Relaxed surfaces of ZnFe10Co (P4/mmm)

Miller indices refer to the conventional cell with roughly a = 2.9 Å, c = 17.1 Å. A slab's termination, or an adsorbate's site, needn't be the most stable one. Unless it was free, the lattice is the bulk crystal's, which may come from another functional.

A (001) slab (1 Co, 10 Fe and 1 Zn atoms, net moment 27 μB), relaxed in RPBE with the first 6 atoms held:
12
Lattice="2.8994 0 0 0 2.8994 0 0 0 29.9494" pbc="T T F"
Fe 1.45 1.45 5.81
Fe 0 0 7.174
Fe 1.45 1.45 8.645
Fe 0 0 10.07
Fe 1.45 1.45 11.523
Co 0 0 12.937
Fe 1.45 1.45 14.354
Fe 0 0 15.802
Fe 1.45 1.45 17.237
Fe 0 0 18.666
Fe 1.45 1.45 20.069
Zn 0 0 21.577

A (001) slab with H added as an adsorbate (5 Co, 50 Fe, 1 H and 5 Zn atoms, net moment 134.2 μB), relaxed in RPBE with the first 30 atoms held:
61
Lattice="2.8994 5.7988 0 -5.7988 2.8994 0 0 0 29.9494" pbc="T T F"
Zn 0 0 5.881
Zn -2.899 2.899 5.881
Zn 0 2.899 5.881
Zn -2.899 5.799 5.881
Zn 0 5.799 5.881
Fe -1.45 1.45 7.388
Fe -4.349 4.349 7.388
Fe -1.45 4.349 7.388
Fe 1.45 4.349 7.388
Fe -1.45 7.249 7.388
Fe 0 0 8.789
Fe -2.899 2.899 8.789
Fe 0 2.899 8.789
Fe -2.899 5.799 8.789
Fe 0 5.799 8.789
Fe -1.45 1.45 10.218
Fe -4.349 4.349 10.218
Fe -1.45 4.349 10.218
Fe 1.45 4.349 10.218
Fe -1.45 7.249 10.218
Fe 0 0 11.646
Fe -2.899 2.899 11.646
Fe 0 2.899 11.646
Fe -2.899 5.799 11.646
Fe 0 5.799 11.646
Fe -1.45 1.45 13.099
Fe -4.349 4.349 13.099
Fe -1.45 4.349 13.099
Fe 1.45 4.349 13.099
Fe -1.45 7.249 13.099
Co 0 0 14.514
Co -2.899 2.899 14.515
Co 0.001 2.9 14.515
Co -2.9 5.799 14.515
Co 0 5.799 14.515
Fe -1.448 1.45 15.926
Fe -4.349 4.348 15.926
Fe -1.45 4.349 15.925
Fe 1.45 4.35 15.926
Fe -1.451 7.248 15.926
Fe 0 0 17.385
Fe -2.899 2.897 17.381
Fe 0.002 2.9 17.381
Fe -2.902 5.798 17.381
Fe 0 5.801 17.381
Fe -1.444 1.445 18.805
Fe -4.354 4.343 18.805
Fe -1.45 4.349 18.796
Fe 1.455 4.355 18.805
Fe -1.455 7.253 18.805
Fe 0 0 20.307
Fe -2.885 2.898 20.269
Fe 0.002 2.914 20.269
Fe -2.901 5.784 20.269
Fe -0.015 5.801 20.269
Fe -1.48 1.482 21.635
Fe 1.418 4.319 21.635
Fe -4.317 4.38 21.635
Fe -1.419 7.216 21.635
Fe -1.45 4.349 21.659
H 0 0 22.039

A (001) slab with N added as an adsorbate (5 Co, 50 Fe, 1 N and 5 Zn atoms, net moment 132.1 μB), relaxed in RPBE with the first 30 atoms held:
61
Lattice="2.8994 5.7988 0 -5.7988 2.8994 0 0 0 29.9494" pbc="T T F"
Zn 0 0 5.881
Zn -2.899 2.899 5.881
Zn 0 2.899 5.881
Zn -2.899 5.799 5.881
Zn 0 5.799 5.881
Fe -1.45 1.45 7.388
Fe -4.349 4.349 7.388
Fe -1.45 4.349 7.388
Fe 1.45 4.349 7.388
Fe -1.45 7.249 7.388
Fe 0 0 8.789
Fe -2.899 2.899 8.789
Fe 0 2.899 8.789
Fe -2.899 5.799 8.789
Fe 0 5.799 8.789
Fe -1.45 1.45 10.218
Fe -4.349 4.349 10.218
Fe -1.45 4.349 10.218
Fe 1.45 4.349 10.218
Fe -1.45 7.249 10.218
Fe 0 0 11.646
Fe -2.899 2.899 11.646
Fe 0 2.899 11.646
Fe -2.899 5.799 11.646
Fe 0 5.799 11.646
Fe -1.45 1.45 13.099
Fe -4.349 4.349 13.099
Fe -1.45 4.349 13.099
Fe 1.45 4.349 13.099
Fe -1.45 7.249 13.099
Co -5.798 2.899 14.513
Co -2.899 2.899 14.509
Co -0.001 2.9 14.513
Co -2.9 5.798 14.512
Co 0.001 5.799 14.513
Fe -1.449 1.45 15.924
Fe -4.349 4.349 15.923
Fe -1.45 4.35 15.924
Fe 1.45 4.349 15.925
Fe -1.45 7.248 15.924
Fe -2.899 2.899 17.36
Fe 0.001 2.901 17.376
Fe -2.9 5.8 17.376
Fe 0.001 5.798 17.376
Fe 2.898 5.798 17.376
Fe -1.442 1.44 18.793
Fe 1.45 4.349 18.816
Fe -4.357 4.359 18.793
Fe -1.44 4.357 18.793
Fe -1.459 7.24 18.793
Fe -2.899 2.9 20.102
Fe -0.019 0.009 20.284
Fe 0.02 2.89 20.284
Fe -2.891 5.818 20.284
Fe -0.009 5.779 20.284
Fe -1.513 1.55 21.66
Fe -4.286 4.249 21.66
Fe -1.55 4.287 21.66
Fe 1.45 4.349 21.653
Fe -1.349 7.312 21.66
N -2.899 2.9 22.059

A (001) slab (5 Co, 50 Fe and 5 Zn atoms, net moment 134.5 μB), relaxed in RPBE with the first 30 atoms held:
60
Lattice="2.8994 5.7988 0 -5.7988 2.8994 0 0 0 29.9494" pbc="T T F"
Zn 0 0 5.881
Zn -2.899 2.899 5.881
Zn 0 2.899 5.881
Zn -2.899 5.799 5.881
Zn 0 5.799 5.881
Fe -1.45 1.45 7.388
Fe -4.349 4.349 7.388
Fe -1.45 4.349 7.388
Fe 1.45 4.349 7.388
Fe -1.45 7.249 7.388
Fe 0 0 8.789
Fe -2.899 2.899 8.789
Fe 0 2.899 8.789
Fe -2.899 5.799 8.789
Fe 0 5.799 8.789
Fe -1.45 1.45 10.218
Fe -4.349 4.349 10.218
Fe -1.45 4.349 10.218
Fe 1.45 4.349 10.218
Fe -1.45 7.249 10.218
Fe 0 0 11.646
Fe -2.899 2.899 11.646
Fe 0 2.899 11.646
Fe -2.899 5.799 11.646
Fe 0 5.799 11.646
Fe -1.45 1.45 13.099
Fe -4.349 4.349 13.099
Fe -1.45 4.349 13.099
Fe 1.45 4.349 13.099
Fe -1.45 7.249 13.099
Co 0 0 14.514
Co -2.899 2.899 14.514
Co 0 2.899 14.514
Co -2.899 5.799 14.514
Co 0 5.799 14.514
Fe -1.45 1.45 15.926
Fe -4.349 4.349 15.926
Fe -1.45 4.349 15.926
Fe 1.45 4.349 15.926
Fe -1.45 7.248 15.926
Fe 0 0 17.381
Fe -2.899 2.899 17.382
Fe 0 2.9 17.381
Fe -2.899 5.799 17.381
Fe 0 5.799 17.381
Fe -1.449 1.45 18.805
Fe -4.349 4.349 18.804
Fe -1.449 4.349 18.804
Fe 1.45 4.349 18.805
Fe -1.45 7.248 18.804
Fe -2.899 2.9 20.272
Fe 0.001 2.9 20.276
Fe -2.9 5.799 20.275
Fe 0 5.798 20.276
Fe 2.899 5.798 20.275
Fe -1.451 1.453 21.638
Fe -4.348 4.346 21.638
Fe -1.452 4.348 21.639
Fe 1.45 4.349 21.642
Fe -1.447 7.25 21.638
